Relaxed point defects in Cd4Ta2O9 (P21/c)

Each is one defect in a periodic cell, named by the atoms that it adds and removes. Nearby atoms may have rearranged, and its site needn't be the most stable one. Unless it was free, the lattice is the bulk crystal's, which may come from another functional.

F in place of one O atom (Cd32FO71Ta16, charge -1), loosely relaxed in r2SCAN:
120
Lattice="0 -10.9137 0 9.7328 -5.4569 0.0887 -0.0391 0 13.9614" pbc="T T T"
Cd 0.019 -10.906 0.001
Cd 9.726 -10.915 0.09
O 8.567 -12.72 0.817
O 8.627 -7.274 0.752
O 1.973 -11.576 0.991
Cd 6.713 -11.049 0.979
O 1.94 -6.122 1.033
Cd 6.717 -5.554 0.995
O 3.428 -9.303 1.279
O 3.418 -3.849 1.321
O 4.699 -11.871 1.407
Cd 1.415 -8.275 1.407
O 4.691 -6.398 1.407
Cd 1.421 -2.797 1.384
O 6.487 -8.877 1.492
O 6.43 -14.305 1.553
O 9.134 -15.244 1.944
O 9.196 -9.774 1.932
Ta 3.286 -10.926 2.309
Ta 3.261 -5.484 2.33
Ta 8.062 -13.713 2.429
Ta 8.096 -8.23 2.357
O 7.174 -11.985 3.049
O 7.194 -6.53 3.007
Cd 4.92 -8.153 3.119
Cd 4.911 -13.629 3.222
O 0.093 -7.649 3.284
O 0.101 -2.164 3.27
O 2.839 -1.655 3.447
O 1.96 -9.843 3.477
O 2.832 -7.127 3.456
O 1.967 -4.39 3.535
O 4.733 -10.302 3.635
O 4.704 -4.93 3.697
Cd 9.67 -10.897 3.82
Cd 9.63 -5.424 3.876
O 7.309 -14.742 4.029
O 7.364 -9.21 3.975
Ta 6.49 -10.911 4.645
Ta 1.58 -8.224 4.685
Ta 6.443 -5.565 4.675
Ta 1.565 -2.72 4.692
O 5.282 -12.374 5.045
O 5.502 -7.226 5.017
O 8.159 -11.463 5.438
O 8.101 -6.079 5.544
Cd 3.441 -11.035 5.635
O 0.143 -9.137 5.551
O 0.144 -3.627 5.6
O 1.383 -1.061 5.646
O 1.429 -6.586 5.698
Cd 3.395 -5.472 5.691
O 2.898 -8.885 5.945
Cd 7.842 -8.274 6.043
O 2.925 -3.297 5.954
Cd 7.84 -13.684 6.142
O 6.01 -9.984 6.297
O 5.62 -4.911 6.288
Cd 5.117 -13.648 6.912
Cd 4.846 -8.148 6.936
Cd 9.688 -10.923 7.046
Cd 9.682 -16.33 7.072
O 3.734 -11.864 7.739
O 3.606 -6.465 7.745
Cd 1.84 -8.074 7.924
Cd 1.924 -2.621 7.917
O 6.821 -7.541 8.05
Cd 6.244 -10.705 8.39
O 8.306 -9.831 8.396
O 9.594 -7.257 8.436
Cd 6.292 -5.352 8.365
O 8.296 -15.274 8.51
O 9.504 -12.715 8.491
O 1.568 -10.234 8.515
O 1.556 -4.793 8.484
F 6.56 -12.941 8.726
O 4.28 -9.307 8.831
O 4.244 -3.862 8.833
Ta 3.231 -10.867 9.316
Ta 8.152 -8.15 9.329
Ta 3.198 -5.406 9.311
Ta 8.276 -13.681 9.57
O 2.283 -7.131 10.014
O 2.32 -1.658 9.99
Cd 0.101 -5.454 10.22
Cd 0.115 -0.096 10.179
O 4.977 -11.416 10.317
O 4.991 -6.001 10.264
O 6.831 -9.261 10.524
O 7.749 -6.538 10.518
O 6.843 -14.694 10.666
O 7.859 -12.001 10.672
Cd 4.796 -8.208 10.746
Cd 4.798 -2.724 10.718
O 9.597 -8.716 10.762
O 9.603 -14.241 10.862
O 2.524 -9.847 10.988
O 2.478 -4.426 10.967
Ta 1.635 -2.692 11.645
Ta 6.447 -10.881 11.726
Ta 1.691 -8.124 11.7
Ta 6.406 -5.454 11.719
O 0.609 -6.588 12.141
O 0.587 -1.131 12.111
O 3.304 -2.093 12.411
O 3.326 -7.506 12.457
O 5.008 -9.982 12.616
Cd 8.297 -8.085 12.647
O 4.971 -4.577 12.621
O 6.244 -12.515 12.721
O 6.274 -7.109 12.677
Cd 8.247 -13.58 12.762
Cd 3.001 -10.838 13.035
O 7.76 -10.234 12.999
O 7.733 -4.833 13.029
Cd 2.946 -5.346 13.066
O 1.13 -9.088 13.281
O 1.135 -3.641 13.251
Cd 4.858 -8.198 13.984
Cd 4.818 -2.752 13.982

F in place of one O atom (Cd64FO143Ta32, charge +1), relaxed in r2SCAN:
240
Lattice="9.7328 -10.9137 0.0887 -9.7328 -10.9137 -0.0887 9.7719 0 -13.8728" pbc="T T T"
Cd 9.776 -10.928 -13.864
Cd 14.627 -13.633 -13.819
O 8.595 -18.181 -13.197
O 8.589 -12.718 -13.192
O 8.615 -7.245 -13.153
O 8.594 -1.803 -13.186
Cd 6.761 -16.475 -12.967
Cd 6.783 -11.008 -12.966
O 2.004 -11.572 -12.941
Cd 16.517 -11.02 -12.86
Cd 6.785 -5.547 -12.924
O 11.724 -17.046 -12.817
O 11.746 -11.591 -12.834
O 11.732 -6.137 -12.849
O 3.487 -14.778 -12.637
O 4.768 -11.841 -12.562
O 3.507 -9.304 -12.637
Cd 1.483 -8.295 -12.573
O 13.211 -14.766 -12.532
Cd 11.202 -13.746 -12.49
O 13.215 -9.309 -12.529
Cd 11.198 -8.289 -12.491
O 4.767 -6.395 -12.526
Cd 11.217 -2.818 -12.499
O 6.473 -14.311 -12.395
O 14.509 -11.849 -12.417
O 6.49 -8.848 -12.398
O 14.493 -6.41 -12.446
O 6.468 -3.38 -12.378
O 16.207 -8.856 -12.3
O 9.186 -20.697 -12.041
O 9.185 -15.239 -12.03
O 9.191 -9.784 -12.026
O 9.177 -4.331 -12.031
Ta 3.33 -10.95 -11.655
Ta 8.122 -19.148 -11.58
Ta 8.119 -13.692 -11.574
Ta 8.124 -8.236 -11.552
Ta 3.326 -5.492 -11.634
Ta 13.051 -5.506 -11.562
Ta 8.124 -2.779 -11.57
Ta 13.059 -10.952 -11.541
O 7.247 -17.421 -10.907
O 7.245 -11.964 -10.902
O 7.243 -6.515 -10.884
O 7.266 -1.046 -10.88
Cd 4.978 -13.638 -10.721
O 0.173 -13.107 -10.713
Cd 4.974 -8.174 -10.72
O 9.89 -18.563 -10.609
Cd 14.714 -13.627 -10.602
O 9.896 -13.1 -10.615
Cd 14.708 -8.18 -10.621
O 9.898 -7.645 -10.601
O 2.007 -15.34 -10.455
O 2.932 -12.617 -10.516
O 2.009 -9.866 -10.461
O 2.921 -7.142 -10.469
O 12.659 -12.598 -10.377
O 12.653 -7.147 -10.388
O 11.741 -15.327 -10.348
O 11.746 -9.875 -10.345
O 4.764 -15.835 -10.226
Cd -0.042 -10.911 -10.229
O 4.769 -10.374 -10.228
O 4.762 -4.912 -10.209
Cd 9.688 -16.362 -10.115
Cd 9.688 -10.905 -10.111
O 14.504 -10.372 -10.102
Cd 9.675 -5.448 -10.117
O 7.413 -20.15 -9.931
O 7.402 -14.684 -9.931
O 7.411 -9.238 -9.917
O 7.41 -3.782 -9.922
Ta 6.529 -16.417 -9.27
Ta 1.621 -13.697 -9.296
Ta -3.179 -10.96 -9.332
Ta 6.537 -10.972 -9.254
Ta 1.603 -8.225 -9.281
Ta 11.334 -13.683 -9.187
Ta 11.34 -8.225 -9.183
Ta 6.529 -5.508 -9.239
O 5.48 -17.974 -8.795
O 5.464 -12.516 -8.801
O 5.467 -7.059 -8.795
O 5.492 -1.593 -8.779
O -1.523 -11.574 -8.519
O 8.185 -17.016 -8.45
O 0.175 -14.576 -8.394
O 8.179 -11.59 -8.44
O 0.166 -9.135 -8.375
O 8.181 -6.124 -8.433
Cd 3.465 -16.483 -8.336
O 9.899 -14.587 -8.293
O 1.492 -12.038 -8.344
Cd 3.484 -11.009 -8.35
O 9.901 -9.134 -8.298
O 1.433 -6.585 -8.298
Cd 3.442 -5.558 -8.337
O 11.168 -12.039 -8.205
Cd 13.179 -11.019 -8.247
O 11.181 -6.582 -8.2
O 2.929 -14.328 -7.996
O 2.925 -8.861 -7.998
O 2.926 -3.398 -7.987
Cd 7.898 -19.17 -7.891
Cd 7.886 -13.755 -7.862
O 12.66 -8.858 -7.893
Cd 7.892 -8.292 -7.859
Cd 7.892 -2.827 -7.866
O 6.047 -15.454 -7.65
O 6.112 -20.902 -7.609
O 6.043 -10.01 -7.635
O 6.048 -4.541 -7.627
Cd 4.876 -13.651 -6.952
Cd 0.1 -10.956 -7.039
Cd 0.005 -5.478 -6.979
Cd 4.888 -19.116 -6.949
Cd 9.744 -10.931 -6.902
Cd 4.885 -8.195 -6.95
Cd 9.756 -5.464 -6.907
Cd 4.882 -2.734 -6.943
O 3.705 -11.841 -6.254
O 3.717 -6.385 -6.252
O 3.755 -17.291 -6.245
O 3.73 -0.915 -6.248
Cd 1.886 -19.011 -6.028
Cd 1.884 -13.565 -6.03
Cd 11.603 -13.562 -5.95
O -2.883 -12.968 -5.991
Cd 1.885 -8.1 -6.038
O 6.873 -18.496 -5.904
O 6.834 -13.009 -5.899
O 6.844 -7.533 -5.902
O -1.39 -15.248 -5.697
F -1.38 -9.847 -5.705
O -0.158 -7.348 -5.652
Cd 6.28 -16.294 -5.588
O 8.314 -15.303 -5.554
O -0.121 -12.693 -5.603
Cd -3.515 -10.843 -5.644
Cd 6.324 -10.841 -5.56
O 8.332 -9.811 -5.588
Cd 6.331 -5.372 -5.555
O 9.584 -12.738 -5.512
O 1.56 -10.264 -5.451
O 9.606 -7.257 -5.498
O 1.577 -4.816 -5.456
O 1.593 -15.726 -5.449
O 11.299 -10.267 -5.354
O 4.275 -20.243 -5.097
O 4.291 -14.777 -5.09
O 4.262 -9.304 -5.094
O 4.284 -3.862 -5.094
Ta -1.559 -13.609 -4.713
Ta 3.229 -10.872 -4.651
Ta 3.235 -16.338 -4.634
Ta 8.155 -13.637 -4.61
Ta 8.165 -8.163 -4.615
Ta -1.59 -8.028 -4.591
Ta 3.243 -5.421 -4.644
Ta 12.937 -10.88 -4.54
O 2.367 -18.063 -3.969
O 2.348 -12.599 -3.963
O 2.328 -7.139 -3.968
O 2.341 -1.696 -3.977
Cd 0.082 -16.391 -3.779
O -4.742 -11.482 -3.757
O 5.038 -16.932 -3.686
O 4.996 -11.448 -3.696
Cd 0.133 -10.958 -3.731
Cd 9.789 -10.934 -3.684
O 4.995 -6.01 -3.681
Cd 0.163 -5.426 -3.73
O -1.946 -11.952 -3.562
O -2.872 -9.286 -3.637
O -2.874 -14.695 -3.519
O 7.743 -11.974 -3.458
O -1.916 -6.477 -3.549
O 7.755 -6.504 -3.46
O 6.826 -14.705 -3.392
O 6.849 -9.241 -3.417
O -0.117 -14.19 -3.287
Cd -4.942 -13.673 -3.27
O -0.159 -8.763 -3.306
Cd -4.948 -8.221 -3.273
O -0.147 -3.26 -3.257
Cd 4.788 -13.638 -3.202
O 9.6 -8.735 -3.18
Cd 4.802 -8.207 -3.182
O 2.519 -20.787 -2.983
O 2.539 -15.335 -2.98
O 2.491 -9.881 -2.987
O 2.499 -4.417 -2.989
Ta -3.27 -10.903 -2.364
Ta 1.644 -19.056 -2.309
Ta 1.659 -13.617 -2.314
Ta 6.444 -10.889 -2.251
Ta 1.655 -8.151 -2.323
Ta 6.455 -5.426 -2.258
Ta 1.647 -2.668 -2.306
Ta 6.399 -16.312 -2.216
O 0.585 -17.499 -1.865
O 0.539 -6.628 -1.864
O 0.576 -1.127 -1.864
O 0.59 -12.073 -1.828
O -6.442 -12.966 -1.592
O 3.292 -18.439 -1.5
O 3.306 -12.993 -1.508
O -4.695 -9.937 -1.509
O 3.28 -7.527 -1.505
Cd -1.445 -19.015 -1.398
Cd -1.419 -13.559 -1.396
O -3.446 -12.534 -1.392
O 4.995 -9.977 -1.381
O -3.409 -7.11 -1.434
O 5.009 -4.507 -1.387
O 4.983 -15.469 -1.31
Cd 8.286 -13.551 -1.3
O 6.259 -12.541 -1.288
Cd -1.39 -8.114 -1.321
O 6.27 -7.073 -1.285
O -1.965 -15.712 -1.057
O -1.957 -10.258 -1.085
Cd -6.697 -10.792 -1.007
O 7.76 -10.263 -0.966
O -1.984 -4.798 -1.035
Cd 2.956 -16.289 -0.906
Cd 2.993 -10.827 -0.925
Cd 3.008 -5.348 -0.922
O 1.162 -20.018 -0.7
O 1.163 -14.582 -0.701
O 1.132 -9.108 -0.71
O 1.16 -3.652 -0.702
Cd -4.862 -13.644 -0.059
Cd -4.84 -8.17 -0.068
Cd -0.008 -16.383 0
Cd 4.865 -8.2 0.035
Cd 0.001 -5.455 -0.012
Cd 9.737 -10.916 0.075

F in place of one O atom (Cd32FO71Ta16, charge +1), loosely relaxed in HSE06:
120
Lattice="0 -10.9137 0 9.7328 -5.4569 0.0887 -0.0391 0 13.9614" pbc="T T T"
Cd 0.011 -5.454 0.002
Cd 4.856 -8.173 0.054
Cd 9.727 -5.463 0.108
O 8.56 -12.688 0.813
O 8.522 -7.243 0.787
Cd 6.736 -10.987 1.048
O 1.986 -6.121 1.046
Cd 6.736 -5.544 1.039
O 1.964 -11.573 1.054
O 3.442 -9.31 1.346
O 3.478 -3.863 1.34
O 4.723 -11.836 1.433
Cd 1.446 -8.274 1.387
Cd 1.472 -2.822 1.39
O 4.735 -6.392 1.454
O 6.454 -14.293 1.573
O 6.436 -8.827 1.594
O 9.143 -15.216 1.929
O 9.137 -9.765 1.933
Ta 3.29 -10.946 2.332
Ta 3.296 -5.491 2.333
Ta 8.083 -13.681 2.409
Ta 8.083 -8.226 2.402
O 7.204 -11.963 3.085
O 7.233 -6.497 3.101
Cd 4.945 -13.63 3.27
Cd 4.94 -8.164 3.283
O 0.126 -7.643 3.274
O 0.139 -2.19 3.254
O 1.965 -9.865 3.526
O 2.888 -7.132 3.507
O 1.977 -4.413 3.513
O 2.895 -1.688 3.476
Cd 9.648 -10.898 3.838
O 4.728 -10.364 3.752
Cd 9.65 -5.455 3.815
O 4.741 -4.91 3.77
O 7.368 -14.68 4.043
O 7.366 -9.222 4.045
Ta 6.496 -10.948 4.713
Ta 1.562 -8.224 4.691
Ta 6.512 -5.497 4.73
Ta 1.582 -2.776 4.679
O 5.442 -12.493 5.185
O 5.449 -7.031 5.195
O 8.145 -11.543 5.523
O 8.168 -6.1 5.539
Cd 3.437 -11.001 5.637
O 0.132 -9.124 5.598
Cd 3.397 -5.569 5.625
O 0.142 -3.653 5.573
O 1.393 -6.591 5.675
O 1.461 -1.138 5.651
O 2.88 -8.851 5.978
O 2.889 -3.414 5.97
Cd 7.866 -13.7 6.073
Cd 7.862 -8.267 6.093
O 6.007 -9.992 6.328
O 6.076 -4.531 6.363
Cd 0.062 -0.05 6.925
Cd 4.841 -8.188 7.023
Cd 4.842 -2.744 7.011
Cd 9.704 -10.92 7.071
O 3.687 -11.837 7.734
O 3.688 -6.365 7.728
Cd 1.825 -8.109 7.936
Cd 1.842 -2.653 7.95
O 6.838 -13.044 8.067
O 6.81 -7.515 8.076
F 8.333 -15.282 8.361
O 9.531 -12.785 8.426
Cd 6.265 -10.837 8.382
O 8.282 -9.803 8.393
Cd 6.187 -5.39 8.409
O 1.527 -10.282 8.522
O 9.557 -7.251 8.462
O 1.527 -4.816 8.521
O 4.22 -9.317 8.872
O 4.215 -3.86 8.874
Ta 3.184 -10.873 9.325
Ta 3.175 -5.418 9.33
Ta 8.128 -8.158 9.352
Ta 8.105 -13.482 9.462
O 2.282 -7.137 9.994
O 2.31 -1.678 10.015
O 4.987 -11.459 10.268
Cd 0.084 -10.957 10.253
O 4.938 -6.009 10.289
Cd 0.103 -5.411 10.252
O 6.823 -14.739 10.413
O 7.767 -11.933 10.498
O 7.729 -6.492 10.5
O 6.799 -9.24 10.554
O 9.529 -14.214 10.755
O 9.548 -8.699 10.799
Cd 4.739 -8.191 10.759
Cd 4.755 -2.748 10.772
O 2.465 -9.865 10.981
O 2.449 -4.416 10.981
Ta 6.365 -10.843 11.735
Ta 1.605 -8.14 11.652
Ta 6.418 -5.437 11.694
Ta 1.621 -2.68 11.674
O 0.493 -6.628 12.104
O 0.552 -1.149 12.151
O 3.228 -7.516 12.456
O 4.993 -4.471 12.536
O 3.253 -2.064 12.469
O 6.265 -12.542 12.609
O 4.947 -9.979 12.613
Cd 8.276 -13.562 12.737
Cd 8.241 -8.093 12.677
O 6.212 -7.064 12.652
O 7.7 -10.252 13.007
Cd 3.007 -5.339 13.047
O 7.717 -4.797 12.97
Cd 2.932 -10.816 13.052
O 1.098 -9.1 13.253
O 1.142 -3.662 13.271
Cd 4.855 -13.624 13.995

F in place of one O atom (Cd32FO71Ta16, atomic moments summing to 0.6 μB), loosely relaxed in HSE06:
120
Lattice="0 -10.9137 0 9.7328 -5.4569 0.0887 -0.0391 0 13.9614" pbc="T T T"
Cd 0.011 -5.454 0.002
Cd 4.857 -8.172 0.053
Cd 9.727 -5.463 0.107
O 8.561 -12.689 0.817
O 8.525 -7.244 0.79
Cd 6.735 -10.99 1.047
Cd 6.733 -5.547 1.037
O 1.958 -11.571 1.06
O 1.979 -6.119 1.054
O 3.44 -9.31 1.344
O 3.477 -3.862 1.34
O 4.72 -11.839 1.431
Cd 1.443 -8.274 1.383
Cd 1.47 -2.821 1.386
O 4.731 -6.396 1.452
O 6.454 -14.296 1.571
O 6.437 -8.83 1.59
O 9.142 -15.219 1.93
O 9.135 -9.769 1.934
Ta 3.288 -10.945 2.331
Ta 3.294 -5.49 2.332
Ta 8.082 -13.683 2.409
Ta 8.083 -8.228 2.401
O 7.205 -11.969 3.088
O 7.232 -6.504 3.102
Cd 4.942 -13.631 3.27
Cd 4.939 -8.165 3.284
O 0.122 -7.646 3.277
O 0.135 -2.193 3.256
O 1.97 -9.859 3.525
O 2.884 -7.126 3.507
O 1.982 -4.407 3.512
O 2.889 -1.684 3.473
O 4.73 -10.367 3.744
Cd 9.652 -10.899 3.838
Cd 9.652 -5.456 3.815
O 4.744 -4.914 3.762
O 7.367 -14.685 4.04
O 7.365 -9.228 4.042
Ta 6.496 -10.95 4.713
Ta 1.564 -8.223 4.69
Ta 6.512 -5.498 4.731
Ta 1.584 -2.775 4.678
O 5.438 -12.493 5.182
O 5.447 -7.032 5.193
O 8.141 -11.545 5.528
O 8.165 -6.101 5.541
Cd 3.439 -10.999 5.641
O 0.137 -9.128 5.594
Cd 3.399 -5.569 5.629
O 0.146 -3.658 5.569
O 1.461 -1.135 5.647
O 1.391 -6.589 5.671
O 2.885 -8.847 5.97
O 2.895 -3.412 5.961
Cd 7.869 -13.704 6.077
Cd 7.865 -8.272 6.097
O 6.001 -9.991 6.322
O 6.07 -4.53 6.357
Cd 0.063 -0.051 6.927
Cd 4.842 -8.187 7.026
Cd 4.842 -2.743 7.013
Cd 9.705 -10.92 7.073
O 3.689 -11.837 7.737
O 3.687 -6.367 7.732
Cd 1.827 -8.107 7.941
Cd 1.844 -2.652 7.954
O 6.829 -13.048 8.074
O 6.804 -7.518 8.083
F 8.334 -15.281 8.359
O 9.524 -12.789 8.418
Cd 6.265 -10.839 8.38
O 8.281 -9.801 8.388
Cd 6.191 -5.39 8.41
O 1.531 -10.28 8.518
O 9.554 -7.25 8.459
O 1.529 -4.816 8.516
O 4.219 -9.314 8.873
O 4.212 -3.857 8.874
Ta 3.184 -10.87 9.328
Ta 3.175 -5.416 9.332
Ta 8.126 -8.158 9.353
Ta 8.103 -13.483 9.464
O 2.282 -7.13 10
O 2.311 -1.669 10.021
O 4.979 -11.452 10.278
Cd 0.08 -10.956 10.254
O 4.93 -6.002 10.297
Cd 0.1 -5.407 10.255
O 6.829 -14.749 10.413
O 7.761 -11.935 10.496
O 7.723 -6.497 10.498
O 6.808 -9.246 10.556
O 9.534 -14.209 10.751
O 9.554 -8.691 10.795
Cd 4.744 -8.19 10.759
Cd 4.758 -2.745 10.771
O 2.464 -9.858 10.98
O 2.448 -4.408 10.979
Ta 6.369 -10.844 11.734
Ta 1.607 -8.138 11.652
Ta 6.42 -5.438 11.695
Ta 1.622 -2.677 11.675
O 0.494 -6.627 12.108
O 0.554 -1.146 12.154
O 3.227 -7.516 12.463
O 4.999 -4.47 12.541
O 3.253 -2.063 12.477
O 6.266 -12.544 12.609
O 4.954 -9.975 12.618
Cd 8.278 -13.561 12.736
Cd 8.244 -8.094 12.677
O 6.215 -7.066 12.652
O 7.707 -10.256 13.003
Cd 3.008 -5.338 13.044
O 7.722 -4.799 12.965
Cd 2.935 -10.814 13.05
O 1.095 -9.102 13.251
O 1.14 -3.662 13.269
Cd 4.857 -13.625 13.995

F in place of one O atom (Cd32FO71Ta16, charge -1), loosely relaxed in HSE06:
120
Lattice="0 -10.9137 0 9.7328 -5.4569 0.0887 -0.0391 0 13.9614" pbc="T T T"
Cd 9.717 -10.912 0.107
Cd 9.726 -5.454 0.125
O 8.549 -12.719 0.821
O 8.616 -7.318 0.766
O 1.973 -11.574 1.047
Cd 6.715 -11.049 1.048
O 1.926 -6.153 1.028
Cd 6.668 -5.555 0.966
O 4.657 -6.404 1.321
O 3.383 -3.872 1.262
O 3.491 -9.33 1.367
Cd 1.46 -8.297 1.419
Cd 1.413 -2.803 1.378
O 6.455 -14.305 1.545
O 4.717 -11.902 1.47
O 6.453 -8.879 1.551
O 9.184 -9.792 1.944
O 9.159 -15.236 1.954
Ta 3.291 -10.968 2.343
Ta 3.259 -5.492 2.274
Ta 8.073 -13.718 2.436
Ta 8.09 -8.259 2.37
O 7.171 -6.549 2.967
O 7.186 -12.012 3.099
Cd 4.882 -8.25 3.161
Cd 4.954 -13.632 3.284
O 0.11 -7.641 3.277
O 0.083 -2.169 3.265
O 1.986 -9.853 3.496
O 2.866 -7.131 3.466
O 4.752 -4.951 3.531
O 1.994 -4.41 3.537
O 2.86 -1.715 3.47
O 4.718 -10.413 3.756
Cd 9.632 -10.908 3.869
Cd 9.63 -5.433 3.877
O 7.325 -14.748 4.015
O 7.418 -9.325 3.994
Ta 6.396 -5.588 4.605
Ta 6.51 -10.991 4.748
Ta 1.596 -8.22 4.683
Ta 1.547 -2.753 4.688
O 5.537 -7.263 5.006
O 5.358 -12.475 5.194
O 0.185 -9.179 5.524
O 8.042 -6.065 5.532
O 0.108 -3.7 5.541
O 8.098 -11.667 5.574
O 1.352 -1.074 5.578
Cd 3.413 -11.045 5.666
O 1.386 -6.584 5.671
Cd 3.307 -5.457 5.664
O 2.9 -8.856 5.956
Cd 7.836 -8.26 6.021
O 2.832 -3.289 6.005
O 5.422 -4.823 6.064
Cd 7.861 -13.901 6.192
O 6.056 -9.955 6.315
Cd 4.853 -8.128 6.951
Cd -0.014 -0.004 6.96
Cd 5.054 -13.681 7.056
Cd 9.664 -10.936 7.089
O 3.732 -11.852 7.748
O 3.614 -6.438 7.739
Cd 1.828 -8.078 7.968
Cd 6.498 -5.248 8.04
Cd 1.913 -2.661 8.009
O 6.833 -7.492 8.069
Cd 6.262 -10.659 8.43
O 8.328 -9.779 8.434
O 9.598 -7.243 8.429
O 6.718 -12.815 8.474
O 9.527 -12.744 8.491
O 1.6 -10.251 8.486
O 1.546 -4.833 8.511
F 8.649 -15.253 8.786
O 4.292 -9.307 8.838
O 4.141 -3.796 8.86
Ta 3.225 -10.863 9.316
Ta 8.17 -8.1 9.335
Ta 3.236 -5.415 9.305
Ta 8.108 -13.392 9.575
O 2.32 -7.121 10.032
O 2.324 -1.628 10.026
O 4.996 -5.953 10.241
O 4.985 -11.403 10.346
Cd 0.176 -10.874 10.331
Cd 0.193 -5.383 10.271
O 7.791 -6.492 10.525
O 6.877 -14.657 10.581
O 6.809 -9.227 10.564
O 7.921 -11.877 10.729
Cd 4.762 -8.158 10.72
Cd 4.789 -2.715 10.738
O 9.589 -8.66 10.792
O 9.583 -14.115 10.951
O 2.503 -9.835 10.961
O 2.482 -4.39 10.974
Ta 1.641 -8.099 11.693
Ta 6.419 -5.435 11.656
Ta 1.646 -2.685 11.678
Ta 6.39 -10.822 11.785
O 0.719 -6.499 12.185
O 0.63 -1.102 12.17
O 3.338 -7.541 12.441
O 3.293 -2.076 12.455
Cd 8.273 -8.068 12.647
O 6.247 -7.068 12.629
O 4.999 -4.514 12.553
O 6.261 -12.512 12.68
O 4.96 -10.013 12.688
Cd 8.224 -13.613 12.782
Cd 2.925 -10.824 13.024
Cd 2.988 -5.38 13.034
O 7.724 -4.85 13.012
O 7.709 -10.206 13.058
O 1.182 -9.101 13.297
O 1.109 -3.628 13.251
Cd 4.852 -8.199 13.978
Cd 4.833 -2.742 13.991
